Relaxed structures: Pm-3m YPd3(100) on P4/nmm CaHI(001)

1 cell of YPd3(100) on 1 of CaHI(001), with [001] along [100]; the film is strained by −1.8% and −1.8% in the plane and +1.8% along its normal. The learned potential PET-MAD placed the film on the substrate, for up to three pairs of terminations. DFT then relaxed up to 6 Å on each side of the interface, with the rest of the substrate held and the rest of the film rigid, and the same atoms of each slab alone.

The strained slab of Pm-3m YPd3(100) alone (9 Pd and 3 Y atoms), relaxed in r2SCAN+rVV10:
12
Lattice="4.0116 0 0 0 4.0116 0 0 0 24" pbc="T T F"
Pd 1.024 0.988 6.803
Pd 3.029 2.993 6.803
Y 3.03 0.987 8.816
Pd 1.024 2.993 8.823
Pd 1.024 0.988 10.896
Pd 3.03 2.993 10.896
Y 3.031 0.986 12.941
Pd 1.024 2.994 12.949
Pd 1.024 0.986 15.043
Pd 3.03 2.992 15.044
Pd 1.023 2.991 16.931
Y 3.029 0.99 17.196

The interface (6 Ca, 6 H, 6 I, 9 Pd and 3 Y atoms), relaxed in r2SCAN+rVV10:
30
Lattice="4.0116 0 0 0 4.0116 0 0 0 50.4" pbc="T T F"
I 2.009 4.011 6.844
Ca 0.002 2.004 8.436
H 0.002 0 9.649
H 2.004 2.005 9.649
Ca 2.006 0 10.861
I 0 2.006 12.433
I 2.006 0 15.618
Ca 0 2.006 17.19
H 0 0 18.404
H 2.006 2.006 18.404
Ca 2.006 0 19.619
I 0 2.006 21.191
I 2.006 0 24.375
Ca 0.003 2.007 25.938
H 0.003 0.002 27.154
H 2.012 2.007 27.154
Ca 2.01 0.002 28.361
I 0.008 2.009 29.91
Y 0.122 2.053 33.243
Pd 2.127 0.047 33.423
Pd 0.123 0.048 35.321
Pd 2.13 2.053 35.321
Pd 2.131 0.048 37.398
Y 0.125 2.054 37.389
Pd 0.126 0.049 39.437
Pd 2.131 2.054 39.437
Pd 2.131 0.051 41.507
Y 0.126 2.055 41.537
Pd 0.124 0.05 43.528
Pd 2.129 2.056 43.528

The strained slab of Pm-3m YPd3(100) alone (9 Pd and 3 Y atoms), relaxed in r2SCAN+rVV10:
12
Lattice="4.0116 0 0 0 4.0116 0 0 0 24" pbc="T T F"
Y 0.14 2.061 6.926
Pd 2.146 0.055 7.078
Pd 0.14 0.055 8.982
Pd 2.146 2.061 8.982
Pd 2.146 0.055 11.055
Y 0.14 2.061 11.06
Pd 0.14 0.055 13.104
Pd 2.146 2.06 13.104
Pd 2.146 0.057 15.175
Y 0.14 2.062 15.204
Pd 0.139 0.056 17.195
Pd 2.144 2.063 17.195
